Relaxed structures: I4/mcm W5Si3(101) on I-42d CuBS2(101)

2 cells of W5Si3(101) on 4 of CuBS2(101), with [010] along [010]; the film is strained by +3.7% and −4.6% in the plane and +0.8% along its normal. The learned potential PET-MAD placed the film on the substrate, for up to three pairs of terminations. DFT then relaxed up to 6 Å on each side of the interface, with the rest of the substrate held and the rest of the film rigid, and the same atoms of each slab alone.

The interface (40 B, 40 Cu, 80 S, 36 Si and 60 W atoms), relaxed in r2SCAN+rVV10:
256
Lattice="-9.9487 0 0 0 -10.2938 0 0 0 48" pbc="T T F"
S -8.737 -7.147 6.9
S -3.763 -7.147 6.9
S -6.25 -2 6.9
S -1.276 -2 6.9
S -6.483 -9.229 7.529
S -1.509 -9.229 7.529
S -8.97 -4.083 7.529
S -3.996 -4.083 7.529
B -9.681 -5.791 7.717
B -4.706 -5.791 7.717
B -7.193 -0.644 7.717
B -2.219 -0.644 7.717
B -7.485 -7.732 8.205
B -2.511 -7.732 8.205
B -4.998 -2.586 8.205
B -0.024 -2.586 8.205
S -6.295 -6.141 8.547
S -1.321 -6.141 8.547
S -8.783 -0.995 8.547
S -3.808 -0.995 8.547
Cu -5.037 -9.566 9.275
Cu -0.063 -9.566 9.275
Cu -7.524 -4.419 9.275
Cu -2.55 -4.419 9.275
S -8.433 -8.053 9.863
S -3.459 -8.053 9.863
S -5.946 -2.906 9.863
S -0.972 -2.906 9.863
Cu -9.942 -6.439 10.357
Cu -4.967 -6.439 10.357
Cu -7.454 -1.292 10.357
Cu -2.48 -1.292 10.357
S -6.221 -9.869 11.17
S -1.247 -9.869 11.17
S -8.708 -4.722 11.17
S -3.734 -4.722 11.17
B -7.465 -8.421 11.489
B -2.49 -8.421 11.489
B -4.977 -3.274 11.489
B -0.003 -3.274 11.489
S -6.481 -6.826 12.024
S -1.507 -6.826 12.024
S -8.968 -1.679 12.024
S -3.994 -1.679 12.024
B -7.462 -5.239 12.569
B -2.487 -5.239 12.569
B -4.974 -0.092 12.569
B 0 -0.092 12.569
S -8.705 -8.926 12.883
S -3.731 -8.926 12.883
S -6.218 -3.779 12.883
S -1.244 -3.779 12.883
Cu -4.974 -7.211 13.657
Cu 0 -7.211 13.657
Cu -7.462 -2.064 13.657
Cu -2.487 -2.064 13.657
S -8.442 -5.624 14.202
S -3.468 -5.624 14.202
S -5.955 -0.477 14.202
S -0.981 -0.477 14.202
Cu -7.462 -9.184 14.746
Cu -2.487 -9.184 14.746
Cu -4.974 -4.037 14.746
Cu 0 -4.037 14.746
S -6.218 -7.47 15.521
S -1.244 -7.47 15.521
S -8.705 -2.323 15.521
S -3.731 -2.323 15.521
B -7.462 -6.009 15.835
B -2.487 -6.009 15.835
B -4.974 -0.863 15.835
B 0 -0.863 15.835
S -8.968 -9.569 16.379
S -3.994 -9.569 16.379
S -6.481 -4.422 16.379
S -1.507 -4.422 16.379
B -4.974 -7.982 16.924
B 0 -7.982 16.924
B -7.462 -2.835 16.924
B -2.487 -2.835 16.924
S -8.705 -6.522 17.238
S -3.731 -6.522 17.238
S -6.218 -1.375 17.238
S -1.244 -1.375 17.238
Cu -7.462 -9.954 18.012
Cu -2.487 -9.954 18.012
Cu -4.974 -4.808 18.012
Cu 0 -4.808 18.012
S -5.955 -8.367 18.557
S -0.981 -8.367 18.557
S -8.442 -3.22 18.557
S -3.468 -3.22 18.557
Cu -7.462 -6.78 19.101
Cu -2.487 -6.78 19.101
Cu -4.974 -1.633 19.101
Cu 0 -1.633 19.101
S -8.705 -10.213 19.875
S -3.731 -10.213 19.875
S -6.218 -5.066 19.875
S -1.244 -5.066 19.875
B -4.974 -8.753 20.19
B 0 -8.753 20.19
B -7.462 -3.606 20.19
B -2.487 -3.606 20.19
S -8.968 -7.165 20.734
S -3.994 -7.165 20.734
S -6.481 -2.018 20.734
S -1.507 -2.018 20.734
B -4.974 -5.578 21.279
B 0 -5.578 21.279
B -7.462 -0.431 21.279
B -2.487 -0.431 21.279
S -6.218 -9.265 21.593
S -1.244 -9.265 21.593
S -8.705 -4.118 21.593
S -3.731 -4.118 21.593
Cu -7.462 -7.551 22.367
Cu -2.487 -7.551 22.367
Cu -4.974 -2.404 22.367
Cu 0 -2.404 22.367
S -5.954 -5.973 22.908
S -0.956 -5.974 22.93
S -8.458 -0.799 22.91
S -3.47 -0.809 22.897
Cu -2.469 -4.406 23.445
Cu -4.981 -9.537 23.459
Cu -0.102 -9.547 23.526
Cu -7.511 -4.431 23.46
S -6.263 -2.698 24.13
S -8.719 -7.873 24.191
S -1.26 -2.651 24.21
S -3.731 -7.824 24.258
B -4.976 -6.386 24.535
B -7.463 -1.216 24.52
B -2.512 -1.18 24.536
B -9.91 -6.372 24.574
S -6.438 -9.98 25.109
S -8.947 -4.758 25.144
S -3.958 -4.819 25.058
S -1.599 -9.894 25.231
B -4.96 -3.192 25.448
B -7.465 -8.394 25.57
B -0.053 -3.148 25.626
B -2.496 -8.168 25.696
S -6.313 -6.862 25.874
S -3.765 -1.759 25.855
S -8.792 -1.641 25.916
S -1.117 -6.898 26.009
Cu -2.355 -5.076 26.568
Cu -7.566 -4.956 27.045
Cu -5.333 -0.305 27.005
S -5.776 -3.562 27.076
Cu -0.998 -0.349 27.225
S -8.327 -8.732 27.279
S -0.847 -3.635 27.354
S -3.388 -7.973 27.564
Cu -7.535 -2.338 27.583
Cu -5.754 -7.39 28.019
Cu -3.256 -1.355 28.023
Cu -8.497 -6.72 28.243
W -3.822 -5.722 28.744
W -8.833 -0.442 28.745
W -4.344 -9.586 29.226
W -9.254 -4.351 29.16
Si -6.356 -0.627 29.179
Si -4.927 -3.574 29.378
Si -0.063 -8.731 29.661
Si -1.464 -5.606 29.67
W -6.577 -5.429 29.676
W -2.296 -3.289 29.652
W -1.595 -0.326 29.681
W -7.414 -8.568 29.759
W -2.475 -7.856 29.997
W -7.414 -2.73 30.124
Si -0.025 -2.253 30.249
Si -5.043 -7.469 30.292
W -4.341 -1.541 30.627
W -9.307 -6.639 30.692
W -3.822 -5.438 31.309
W -8.806 -0.306 31.356
Si -3.281 -9.792 31.635
Si -8.249 -4.642 31.679
W -5.833 -9.383 31.929
W -0.888 -4.214 31.926
Si -1.608 -6.575 32.027
W -6.615 -6.53 31.974
Si -6.562 -1.422 32.03
W -1.661 -1.397 31.991
W -0.855 -8.955 32.196
W -5.794 -3.824 32.2
Si -8.241 -8.459 32.401
Si -3.272 -3.321 32.404
W -3.848 -7.725 32.808
W -8.827 -2.589 32.854
W -9.342 -6.496 33.508
W -4.353 -1.351 33.487
Si -4.934 -5.73 33.865
Si -9.914 -0.58 33.874
W -2.389 -5.275 34.141
W -7.37 -0.127 34.146
W -6.598 -7.627 34.248
Si -1.61 -7.627 34.247
Si -6.584 -2.481 34.247
W -1.623 -2.48 34.248
W -2.399 -9.996 34.364
W -7.374 -4.849 34.364
Si -4.936 -9.549 34.622
Si -9.91 -4.402 34.622
W -9.348 -8.766 35.036
W -4.373 -3.619 35.036
W -3.836 -7.562 35.666
W -8.81 -2.415 35.666
Si -8.248 -6.776 36.083
Si -3.274 -1.629 36.083
W -6.575 -8.696 36.446
Si -1.622 -8.688 36.442
W -0.84 -6.322 36.362
Si -6.596 -3.541 36.442
W -1.601 -3.549 36.446
W -5.814 -1.175 36.362
W -5.808 -5.906 36.562
W -0.834 -0.76 36.562
Si -3.296 -5.448 36.806
Si -8.271 -0.301 36.806
W -3.844 -9.811 37.247
W -8.818 -4.664 37.247
W -9.341 -8.588 37.877
W -4.367 -3.441 37.877
Si -4.926 -7.798 38.278
Si -9.9 -2.651 38.278
W -2.414 -7.378 38.505
W -7.388 -2.232 38.505
Si -1.595 -9.781 38.622
Si -6.569 -4.634 38.622
W -6.657 -9.771 38.662
W -7.356 -6.962 38.719
W -1.682 -4.625 38.662
W -2.381 -1.815 38.719
Si -9.877 -6.489 39.082
Si -4.903 -1.343 39.082
W -4.386 -5.698 39.525
W -9.36 -0.551 39.525
W -3.784 -9.578 39.971
W -8.758 -4.431 39.971
Si -8.355 -8.733 40.515
W -1.024 -8.332 40.515
Si -3.381 -3.586 40.515
W -5.999 -3.186 40.515
W -5.821 -8.041 40.729
W -0.846 -2.894 40.729
W -1.591 -5.633 40.859
W -6.565 -0.486 40.859
Si -6.658 -5.658 40.952
Si -1.683 -0.511 40.952
Si -3.35 -7.405 41.164
Si -8.324 -2.258 41.164

The strained slab of I4/mcm W5Si3(101) alone (36 Si and 60 W atoms), relaxed in r2SCAN+rVV10:
96
Lattice="-9.9487 0 0 0 -10.2938 0 0 0 25.6" pbc="T T F"
W -3.755 -5.611 6.651
W -8.729 -0.464 6.651
W -4.084 -9.62 7.049
W -9.058 -4.474 7.049
Si -0.049 -8.702 7.185
Si -1.365 -5.577 7.24
Si -5.024 -3.555 7.185
Si -6.34 -0.43 7.24
W -6.624 -5.458 7.453
W -1.649 -0.311 7.453
W -7.418 -8.429 7.695
W -2.444 -3.282 7.695
Si -5.047 -7.45 7.782
Si -0.072 -2.303 7.782
W -2.431 -7.817 7.881
W -7.405 -2.671 7.881
W -9.303 -6.67 8.452
W -4.329 -1.523 8.452
W -3.857 -5.464 9.108
W -8.832 -0.317 9.108
Si -3.236 -9.807 9.468
Si -8.21 -4.66 9.468
W -5.787 -9.357 9.692
W -0.812 -4.21 9.692
W -6.537 -6.53 9.753
Si -1.589 -6.543 9.828
Si -6.563 -1.396 9.827
W -1.563 -1.384 9.753
W -0.833 -8.944 9.989
W -5.807 -3.797 9.989
Si -8.214 -8.463 10.211
Si -3.239 -3.316 10.211
W -3.825 -7.733 10.63
W -8.799 -2.587 10.63
W -9.296 -6.483 11.279
W -4.321 -1.336 11.279
Si -4.9 -5.718 11.672
Si -9.874 -0.572 11.672
W -2.36 -5.25 11.939
W -7.334 -0.103 11.939
W -6.565 -7.613 12.038
Si -1.577 -7.614 12.037
Si -6.551 -2.467 12.037
W -1.59 -2.466 12.038
W -2.366 -9.982 12.153
W -7.341 -4.835 12.153
Si -4.903 -9.536 12.411
Si -9.877 -4.389 12.411
W -9.315 -8.752 12.825
W -4.34 -3.605 12.825
W -3.803 -7.548 13.455
W -8.777 -2.401 13.455
Si -8.215 -6.763 13.872
Si -3.241 -1.616 13.872
W -6.542 -8.682 14.235
Si -1.589 -8.675 14.231
W -0.807 -6.308 14.151
Si -6.563 -3.528 14.231
W -1.568 -3.535 14.235
W -5.781 -1.161 14.151
W -5.775 -5.893 14.351
W -0.801 -0.746 14.351
Si -3.264 -5.435 14.595
Si -8.238 -0.288 14.595
W -3.811 -9.797 15.036
W -8.785 -4.65 15.036
W -9.308 -8.574 15.666
W -4.334 -3.427 15.666
Si -4.893 -7.784 16.067
Si -9.868 -2.637 16.067
W -2.381 -7.365 16.294
W -7.355 -2.218 16.294
Si -1.562 -9.767 16.411
Si -6.537 -4.62 16.411
W -6.624 -9.758 16.451
W -7.323 -6.948 16.508
W -1.649 -4.611 16.451
W -2.349 -1.801 16.508
Si -9.844 -6.476 16.871
Si -4.87 -1.329 16.871
W -4.353 -5.684 17.314
W -9.327 -0.537 17.314
W -3.751 -9.564 17.76
W -8.726 -4.417 17.76
Si -8.322 -8.72 18.304
W -0.992 -8.319 18.304
Si -3.348 -3.573 18.304
W -5.966 -3.172 18.304
W -5.788 -8.027 18.519
W -0.814 -2.88 18.519
W -1.558 -5.619 18.648
W -6.532 -0.472 18.648
Si -6.625 -5.644 18.741
Si -1.65 -0.497 18.741
Si -3.317 -7.391 18.953
Si -8.291 -2.244 18.953

The interface (40 B, 40 Cu, 80 S, 36 Si and 60 W atoms), relaxed in r2SCAN+rVV10:
256
Lattice="-9.9487 0 0 0 -10.2938 0 0 0 48" pbc="T T F"
S -8.737 -7.147 6.92
S -3.763 -7.147 6.92
S -6.25 -2 6.92
S -1.276 -2 6.92
S -6.483 -9.229 7.55
S -1.509 -9.229 7.55
S -8.97 -4.083 7.55
S -3.996 -4.083 7.55
B -9.681 -5.791 7.737
B -4.706 -5.791 7.737
B -7.193 -0.644 7.737
B -2.219 -0.644 7.737
B -7.485 -7.732 8.226
B -2.511 -7.732 8.226
B -4.998 -2.586 8.226
B -0.024 -2.586 8.226
S -6.295 -6.141 8.568
S -1.321 -6.141 8.568
S -8.783 -0.995 8.568
S -3.808 -0.995 8.568
Cu -5.037 -9.566 9.296
Cu -0.063 -9.566 9.296
Cu -7.524 -4.419 9.296
Cu -2.55 -4.419 9.296
S -8.433 -8.053 9.883
S -3.459 -8.053 9.883
S -5.946 -2.906 9.883
S -0.972 -2.906 9.883
Cu -9.942 -6.439 10.377
Cu -4.967 -6.439 10.377
Cu -7.454 -1.292 10.377
Cu -2.48 -1.292 10.377
S -6.221 -9.869 11.19
S -1.247 -9.869 11.19
S -8.708 -4.722 11.19
S -3.734 -4.722 11.19
B -7.465 -8.421 11.509
B -2.49 -8.421 11.509
B -4.977 -3.274 11.509
B -0.003 -3.274 11.509
S -6.481 -6.826 12.045
S -1.507 -6.826 12.045
S -8.968 -1.679 12.045
S -3.994 -1.679 12.045
B -7.462 -5.239 12.589
B -2.487 -5.239 12.589
B -4.974 -0.092 12.589
B 0 -0.092 12.589
S -8.705 -8.926 12.903
S -3.731 -8.926 12.903
S -6.218 -3.779 12.903
S -1.244 -3.779 12.903
Cu -4.974 -7.211 13.678
Cu 0 -7.211 13.678
Cu -7.462 -2.064 13.678
Cu -2.487 -2.064 13.678
S -8.442 -5.624 14.222
S -3.468 -5.624 14.222
S -5.955 -0.477 14.222
S -0.981 -0.477 14.222
Cu -7.462 -9.184 14.766
Cu -2.487 -9.184 14.766
Cu -4.974 -4.037 14.766
Cu 0 -4.037 14.766
S -6.218 -7.47 15.541
S -1.244 -7.47 15.541
S -8.705 -2.323 15.541
S -3.731 -2.323 15.541
B -7.462 -6.009 15.855
B -2.487 -6.009 15.855
B -4.974 -0.863 15.855
B 0 -0.863 15.855
S -8.968 -9.569 16.399
S -3.994 -9.569 16.399
S -6.481 -4.422 16.399
S -1.507 -4.422 16.399
B -4.974 -7.982 16.944
B 0 -7.982 16.944
B -7.462 -2.835 16.944
B -2.487 -2.835 16.944
S -8.705 -6.522 17.258
S -3.731 -6.522 17.258
S -6.218 -1.375 17.258
S -1.244 -1.375 17.258
Cu -7.462 -9.954 18.033
Cu -2.487 -9.954 18.033
Cu -4.974 -4.808 18.033
Cu 0 -4.808 18.033
S -5.955 -8.367 18.577
S -0.981 -8.367 18.577
S -8.442 -3.22 18.577
S -3.468 -3.22 18.577
Cu -7.462 -6.78 19.121
Cu -2.487 -6.78 19.121
Cu -4.974 -1.633 19.121
Cu 0 -1.633 19.121
S -8.705 -10.213 19.896
S -3.731 -10.213 19.896
S -6.218 -5.066 19.896
S -1.244 -5.066 19.896
B -4.974 -8.753 20.21
B 0 -8.753 20.21
B -7.462 -3.606 20.21
B -2.487 -3.606 20.21
S -8.968 -7.165 20.755
S -3.994 -7.165 20.755
S -6.481 -2.018 20.755
S -1.507 -2.018 20.755
B -4.974 -5.578 21.299
B 0 -5.578 21.299
B -7.462 -0.431 21.299
B -2.487 -0.431 21.299
S -6.218 -9.265 21.613
S -1.244 -9.265 21.613
S -8.705 -4.118 21.613
S -3.731 -4.118 21.613
Cu -7.462 -7.551 22.388
Cu -2.487 -7.551 22.388
Cu -4.974 -2.404 22.388
Cu 0 -2.404 22.388
S -0.975 -5.967 22.95
S -8.46 -0.808 22.931
S -3.454 -0.799 22.92
S -5.957 -5.955 22.954
Cu -5.062 -9.574 23.538
Cu -0.031 -9.541 23.493
Cu -2.57 -4.451 23.516
Cu -7.513 -4.419 23.499
S -8.723 -7.831 24.249
S -3.78 -7.83 24.166
S -6.27 -2.666 24.163
S -1.27 -2.741 24.174
B -2.444 -1.228 24.518
B -0.005 -6.364 24.594
B -4.981 -6.348 24.602
B -7.503 -1.214 24.568
S -6.51 -9.985 25.244
S -1.46 -9.967 25.174
S -8.933 -4.812 25.186
S -4.006 -4.797 25.231
B -2.546 -8.398 25.545
B -4.999 -3.095 25.527
B -0.042 -3.213 25.551
B -7.529 -8.311 25.678
S -3.72 -1.686 25.836
S -8.856 -1.709 25.942
S -1.353 -6.913 25.959
S -6.286 -6.798 26.014
S -3.784 -8.9 26.898
Cu -2.667 -5.311 27.21
S -0.859 -3.855 27.239
S -5.774 -3.143 27.223
S -8.414 -8.701 27.312
Cu -7.328 -4.973 27.315
Cu -0.395 -0.081 27.318
Cu -6.066 -0.586 27.387
Cu -2.504 -1.73 27.712
Cu -5.149 -7.44 27.89
Cu -0.175 -7.355 27.853
Cu -7.923 -2.325 27.91
W -4.2 -9.824 29.012
W -9.431 -4.749 29.001
W -6.915 -9.04 29.318
Si -1.934 -8.74 29.324
Si -3.836 -5.519 29.254
Si -8.825 -0.402 29.328
W -1.976 -3.74 29.402
Si -7.128 -3.767 29.553
W -6.373 -6.094 29.761
W -1.328 -0.819 29.756
Si -3.75 -1.857 29.874
W -6.296 -1.347 29.875
Si -8.774 -6.991 29.958
W -1.372 -6.454 29.966
W -4.276 -7.735 30.466
W -9.339 -2.593 30.479
W -4.957 -3.802 30.98
W -9.868 -8.987 31.083
Si -5.446 -9.734 31.462
Si -0.491 -4.578 31.496
W -7.086 -7.866 31.706
W -2.157 -2.712 31.749
W -2.961 -10.18 31.761
Si -2.111 -7.865 31.849
W -7.917 -5.041 31.786
Si -7.11 -2.719 31.858
W -7.823 -0.323 31.946
W -2.913 -5.419 31.96
Si -5.43 -5.92 32.24
Si -0.464 -0.789 32.259
W -9.851 -6.681 32.633
W -4.858 -1.544 32.631
W -4.331 -7.921 33.295
W -9.318 -2.775 33.3
Si -8.746 -8.716 33.621
Si -3.784 -3.562 33.645
W -1.323 -9.157 33.932
W -6.292 -4.011 33.929
W -7.099 -6.817 33.996
Si -2.115 -6.784 34.032
W -2.138 -1.66 34.022
Si -7.083 -1.64 34.042
W -6.31 -9.551 34.145
W -1.345 -4.403 34.156
Si -3.767 -10.029 34.419
Si -8.742 -4.882 34.419
W -4.33 -5.666 34.833
W -9.304 -0.519 34.833
W -9.842 -6.87 35.463
W -4.868 -1.723 35.463
Si -5.43 -7.655 35.88
Si -0.455 -2.508 35.88
W -2.895 -8.099 36.137
W -7.869 -2.952 36.137
Si -2.115 -5.733 36.23
Si -7.089 -0.586 36.23
W -7.08 -5.728 36.261
W -2.106 -0.581 36.261
W -7.869 -8.508 36.368
W -2.895 -3.361 36.368
Si -0.446 -8.957 36.645
Si -5.42 -3.81 36.645
W -4.862 -9.762 37.017
W -9.837 -4.615 37.017
W -4.339 -5.822 37.645
W -9.313 -0.675 37.645
Si -8.749 -6.621 38.048
Si -3.775 -1.474 38.048
W -1.358 -7.063 38.291
W -6.332 -1.916 38.291
Si -7.095 -9.797 38.403
Si -2.121 -4.65 38.403
W -2.084 -9.816 38.511
W -7.059 -4.669 38.511
W -6.314 -7.462 38.584
W -1.34 -2.315 38.584
Si -3.805 -7.962 38.706
Si -8.78 -2.815 38.706
W -9.263 -8.703 39.297
W -4.289 -3.556 39.297
W -4.947 -9.971 39.822
W -9.921 -4.824 39.822
W -2.908 -6.059 40.279
W -7.882 -0.913 40.279
Si -5.441 -5.444 40.489
Si -0.467 -0.297 40.489
W -7.829 -6.439 40.552
W -2.855 -1.292 40.552
W -2.41 -8.703 40.758
W -7.385 -3.556 40.758
Si -7.143 -8.853 40.883
Si -0.468 -7.05 40.888
Si -2.169 -3.706 40.883
Si -5.442 -1.903 40.888
W -4.826 -7.79 41.135
W -9.801 -2.643 41.135

The strained slab of I4/mcm W5Si3(101) alone (36 Si and 60 W atoms), relaxed in r2SCAN+rVV10:
96
Lattice="-9.9487 0 0 0 -10.2938 0 0 0 25.6" pbc="T T F"
W -4.35 -9.722 6.811
W -9.324 -4.575 6.811
Si -2.058 -8.621 6.991
Si -3.708 -5.301 7.02
Si -7.032 -3.474 6.991
Si -8.682 -0.154 7.02
W -6.755 -8.751 7.113
W -1.78 -3.605 7.113
Si -8.682 -6.902 7.417
W -6.308 -5.888 7.421
Si -3.708 -1.755 7.417
W -1.334 -0.741 7.422
W -1.289 -6.308 7.628
W -6.263 -1.161 7.628
W -4.259 -7.518 8.114
W -9.233 -2.371 8.114
W -9.887 -8.755 8.642
W -4.912 -3.608 8.642
Si -5.408 -9.533 9.194
Si -0.434 -4.386 9.194
W -2.915 -10.019 9.357
W -7.108 -7.683 9.392
W -7.889 -4.872 9.357
W -2.133 -2.536 9.392
Si -2.09 -7.689 9.518
Si -7.065 -2.542 9.518
W -2.851 -5.26 9.624
W -7.825 -0.113 9.624
Si -5.404 -5.732 9.88
Si -0.43 -0.586 9.88
W -9.8 -6.499 10.297
W -4.826 -1.352 10.297
W -4.308 -7.729 10.934
W -9.282 -2.583 10.934
Si -8.725 -8.521 11.299
Si -3.751 -3.374 11.299
W -1.294 -8.976 11.582
W -6.268 -3.829 11.583
W -7.068 -6.613 11.655
Si -2.077 -6.601 11.695
Si -7.051 -1.454 11.695
W -2.094 -1.466 11.655
W -6.276 -9.36 11.817
W -1.301 -4.213 11.817
Si -3.732 -9.84 12.072
Si -8.707 -4.694 12.072
W -4.295 -5.477 12.486
W -9.269 -0.33 12.486
W -9.807 -6.681 13.116
W -4.832 -1.534 13.116
Si -5.395 -7.466 13.533
Si -0.42 -2.32 13.533
W -2.86 -7.91 13.791
W -7.834 -2.764 13.791
W -7.045 -5.539 13.914
Si -2.08 -5.544 13.883
Si -7.054 -0.397 13.883
W -2.071 -0.392 13.914
W -7.834 -8.319 14.021
W -2.86 -3.172 14.021
Si -0.411 -8.768 14.299
Si -5.385 -3.621 14.299
W -4.827 -9.574 14.67
W -9.802 -4.427 14.67
W -4.304 -5.633 15.298
W -9.278 -0.486 15.298
Si -8.714 -6.432 15.701
Si -3.74 -1.285 15.701
W -1.323 -6.875 15.945
W -6.297 -1.728 15.945
Si -7.06 -9.609 16.056
Si -2.086 -4.462 16.056
W -2.049 -9.628 16.164
W -6.279 -7.274 16.237
W -7.024 -4.481 16.164
W -1.305 -2.127 16.237
Si -3.77 -7.773 16.359
Si -8.745 -2.626 16.359
W -9.228 -8.514 16.95
W -4.254 -3.367 16.95
W -4.912 -9.782 17.475
W -9.886 -4.635 17.475
W -2.873 -5.871 17.933
W -7.847 -0.724 17.933
Si -5.406 -5.255 18.142
Si -0.432 -0.109 18.142
W -7.794 -6.25 18.205
W -2.82 -1.103 18.205
W -2.375 -8.514 18.412
W -7.35 -3.367 18.412
Si -7.108 -8.665 18.536
Si -0.433 -6.861 18.541
Si -2.134 -3.518 18.536
Si -5.407 -1.714 18.541
W -4.791 -7.601 18.788
W -9.766 -2.454 18.788
